Relaxed surfaces of ReNi2 (Immm)

Miller indices refer to the conventional cell with roughly a = 2.5 Å, b = 7.8 Å, c = 3.6 Å. A slab's termination, or an adsorbate's site, needn't be the most stable one. Unless it was free, the lattice is the bulk crystal's, which may come from another functional.

A (010) slab (6 Ni and 3 Re atoms), relaxed in r2SCAN:
9
Lattice="2.5649 0 0 0 3.6755 0 0 0 24.5018" pbc="T T F"
Ni 0 0 7.355
Re 1.282 1.838 8.471
Ni 0 0 9.79
Ni 1.282 1.838 10.994
Re 0 0 12.251
Ni 1.282 1.838 13.508
Ni 0 0 14.711
Re 1.282 1.838 16.031
Ni 0 0 17.147

A (010) slab with H2O added as an adsorbate (2 H, 24 Ni, 1 O and 12 Re atoms), relaxed in r2SCAN with the first 20 atoms held:
39
Lattice="5.1299 3.6755 0 -5.1299 3.6755 0 0 0 24.5018" pbc="T T F"
Ni 0 0 6.105
Ni -2.565 3.676 6.105
Ni 0 3.676 6.105
Ni 2.565 3.676 6.105
Re -1.282 1.838 7.221
Re 1.282 1.838 7.221
Re -1.282 5.513 7.221
Re 1.282 5.513 7.221
Ni 0 0 8.54
Ni -2.565 3.676 8.54
Ni 0 3.676 8.54
Ni 2.565 3.676 8.54
Ni -1.282 1.838 9.744
Ni 1.282 1.838 9.744
Ni -1.282 5.513 9.744
Ni 1.282 5.513 9.744
Re 0 0 11.001
Re -2.565 3.676 11.001
Re 0 3.676 11.001
Re 2.565 3.676 11.001
Ni -1.285 1.844 12.257
Ni 1.286 1.833 12.258
Ni -1.286 5.508 12.258
Ni 1.285 5.519 12.257
Ni -0.001 0.002 13.456
Ni -2.565 3.673 13.512
Ni 0.001 3.678 13.456
Ni 2.565 3.671 13.45
Re -1.28 1.827 14.775
Re 1.281 1.836 14.776
Re -1.281 5.512 14.776
Re 1.28 5.502 14.775
Ni 0.023 3.68 15.882
Ni 2.565 3.666 15.876
Ni 5.107 3.68 15.882
Ni -2.565 3.698 15.971
H -3.325 2.39 17.864
H -1.804 2.39 17.864
O -2.565 2.992 17.917

A (010) slab with NH3 added as an adsorbate (3 H, 1 N, 24 Ni and 12 Re atoms), relaxed in r2SCAN with the first 20 atoms held:
40
Lattice="5.1299 3.6755 0 -5.1299 3.6755 0 0 0 24.5018" pbc="T T F"
Ni 0 0 6.105
Ni -2.565 3.676 6.105
Ni 0 3.676 6.105
Ni 2.565 3.676 6.105
Re -1.282 1.838 7.221
Re 1.282 1.838 7.221
Re -1.282 5.513 7.221
Re 1.282 5.513 7.221
Ni 0 0 8.54
Ni -2.565 3.676 8.54
Ni 0 3.676 8.54
Ni 2.565 3.676 8.54
Ni -1.282 1.838 9.744
Ni 1.282 1.838 9.744
Ni -1.282 5.513 9.744
Ni 1.282 5.513 9.744
Re 0 0 11.001
Re -2.565 3.676 11.001
Re 0 3.676 11.001
Re 2.565 3.676 11.001
Ni -1.279 1.831 12.258
Ni 1.279 1.831 12.258
Ni -1.279 5.521 12.259
Ni 1.279 5.521 12.259
Ni 0 3.675 13.448
Ni -5.13 3.675 13.523
Ni -2.561 3.676 13.455
Ni 2.562 3.676 13.454
Re -1.289 1.844 14.778
Re 1.29 1.844 14.777
Re -1.287 5.505 14.782
Re 1.288 5.505 14.782
Ni -2.542 3.675 15.883
Ni 0.001 3.672 15.879
Ni 2.543 3.675 15.882
Ni 0.001 0.007 15.954
N 0.002 7.313 17.943
H -0.003 6.343 18.24
H -4.301 4.1 18.304
H 4.308 4.107 18.303

A (010) slab with NH3 added as an adsorbate (3 H, 1 N, 24 Ni and 12 Re atoms), relaxed in r2SCAN with the first 20 atoms held:
40
Lattice="5.1299 3.6755 0 -5.1299 3.6755 0 0 0 24.5018" pbc="T T F"
Ni 0 0 6.105
Ni -2.565 3.676 6.105
Ni 0 3.676 6.105
Ni 2.565 3.676 6.105
Re -1.282 1.838 7.221
Re 1.282 1.838 7.221
Re -1.282 5.513 7.221
Re 1.282 5.513 7.221
Ni 0 0 8.54
Ni -2.565 3.676 8.54
Ni 0 3.676 8.54
Ni 2.565 3.676 8.54
Ni -1.282 1.838 9.744
Ni 1.282 1.838 9.744
Ni -1.282 5.513 9.744
Ni 1.282 5.513 9.744
Re 0 0 11.001
Re -2.565 3.676 11.001
Re 0 3.676 11.001
Re 2.565 3.676 11.001
Ni -1.283 1.838 12.262
Ni 1.282 1.835 12.253
Ni -1.282 5.514 12.262
Ni 1.282 5.517 12.252
Ni -5.124 3.676 13.485
Ni -2.571 3.676 13.485
Ni -0.006 3.676 13.452
Ni 2.571 3.676 13.452
Re -1.283 1.839 14.798
Re 1.282 1.875 14.755
Re -1.282 5.514 14.798
Re 1.282 5.477 14.755
Ni -5.08 3.675 15.913
Ni -2.615 3.675 15.913
Ni -0.011 3.676 15.897
Ni 2.576 3.676 15.897
N -3.847 3.698 17.858
H 0.465 0.526 18.195
H -3.03 4.202 18.195
H 1.282 6.431 18.231
